Relaxed crystal structures

BaPb3S4 (R3m), relaxed in r2SCAN+rVV10:
{"group": "R3m", "cell": {"a": 8.633, "c": 10.566}, "sites": [["Ba", "3a", 0, 0, 0], ["Pb", "9b", 0.5093, 0.4907, -0.0044], ["S", "9b", 0.4893, 0.5107, 0.4783], ["S", "3a", 0, 0, 0.4964]]}

BaPbS2 (Pm), relaxed in r2SCAN+rVV10:
{"group": "Pm", "cell": {"a": 4.436, "b": 4.354, "c": 6.234, "beta": 91.71}, "sites": [["Pb", "1a", 0, 0, 0], ["Ba", "1b", 0.4928, 0.5, 0.4837], ["S", "1b", 0.4172, 0.5, 0.984], ["S", "1a", 0.9933, 0, 0.4403]]}

Ba3Pb5S8 (R-3m), relaxed in r2SCAN:
{"group": "R-3m", "cell": {"a": 8.701, "c": 21.264}, "sites": [["Pb", "3a", 0, 0, 0], ["Pb", "3b", 0, 0, 0.5], ["Pb", "9d", 0.5, 0, 0.5], ["Ba", "9e", 0.5, 0, 0], ["S", "6c", 0, 0, 0.2458], ["S", "18h", 0.1638, 0.8362, 0.0862]]}

BaPb2S3 (Imm2), relaxed in r2SCAN+rVV10:
{"group": "Imm2", "cell": {"a": 4.311, "b": 18.235, "c": 4.384}, "sites": [["Ba", "2a", 0, 0, 0], ["S", "2b", 0, 0.5, 0.0028], ["Pb", "4d", 0, 0.331, 0.0073], ["S", "4d", 0, 0.1724, 0.9458]]}

Ba3Pb5S8 (R3m), relaxed in r2SCAN:
{"group": "R3m", "cell": {"a": 8.755, "c": 21.27}, "sites": [["Pb", "3a", 0, 0, 0.007], ["Pb", "3a", 0, 0, 0.506], ["Pb", "9b", 0.501, 0.499, 0.499], ["Ba", "9b", 0.5004, 0.4996, -0.0005], ["S", "3a", 0, 0, 0.2458], ["S", "3a", 0, 0, 0.754], ["S", "9b", 0.1534, 0.8466, 0.0813], ["S", "9b", 0.8254, 0.1746, 0.9083]]}

Ba3Pb5S8 (R3m), relaxed in r2SCAN+rVV10:
{"group": "R3m", "cell": {"a": 8.7, "c": 21.128}, "sites": [["Pb", "3a", 0, 0, 0.0066], ["Pb", "3a", 0, 0, 0.5059], ["Pb", "9b", 0.5009, 0.4991, 0.5002], ["Ba", "9b", 0.5003, 0.4997, 0.0006], ["S", "3a", 0, 0, 0.2468], ["S", "3a", 0, 0, 0.7551], ["S", "9b", 0.1543, 0.8457, 0.0826], ["S", "9b", 0.8265, 0.1735, 0.9097]]}

Ba3Pb5S8 (Pmm2), relaxed in r2SCAN+rVV10:
{"group": "Pmm2", "cell": {"a": 4.321, "b": 17.268, "c": 6.172}, "sites": [["Ba", "1a", 0, 0, 0], ["S", "1a", 0, 0, 0.5032], ["Pb", "2h", 0.5, 0.123, 0.5068], ["S", "2h", 0.5, 0.1321, 0.9703], ["Pb", "2g", 0, 0.2506, 0.0115], ["S", "2g", 0, 0.2398, 0.4667], ["Ba", "2h", 0.5, 0.3705, 0.5088], ["S", "2h", 0.5, 0.3762, 0.0114], ["Pb", "1b", 0, 0.5, 0.0272], ["S", "1b", 0, 0.5, 0.4774]]}

Ba3Pb5S8 (P1), relaxed in r2SCAN+rVV10:
{"group": "P1", "cell": {"a": 6.17, "b": 6.188, "c": 12.275, "alpha": 89.18, "beta": 90.15, "gamma": 90.91}, "sites": [["Pb", "1a", 0.012, 0.012, 0], ["Pb", "1a", 0.507, 0.5498, 0.0056], ["Pb", "1a", 0.0172, 0.5485, 0.2484], ["Pb", "1a", 0.5291, 0.5372, 0.505], ["Pb", "1a", 0.5222, 0.0324, 0.7475], ["Ba", "1a", 0.5137, 0.0351, 0.244], ["Ba", "1a", 0.0169, 0.0295, 0.5011], ["Ba", "1a", 0.0114, 0.5236, 0.756], ["S", "1a", 0.4736, 1.0022, 0.9908], ["S", "1a", 0.9649, 0.5601, 0.0082], ["S", "1a", 0.0145, 0.9974, 0.2459], ["S", "1a", 0.4796, 0.5369, 0.2333], ["S", "1a", 0.5179, 0.9882, 0.5039], ["S", "1a", 0.9819, 0.5307, 0.4962], ["S", "1a", 0.9743, 0.023, 0.7578], ["S", "1a", 0.513, 0.4916, 0.7338]]}
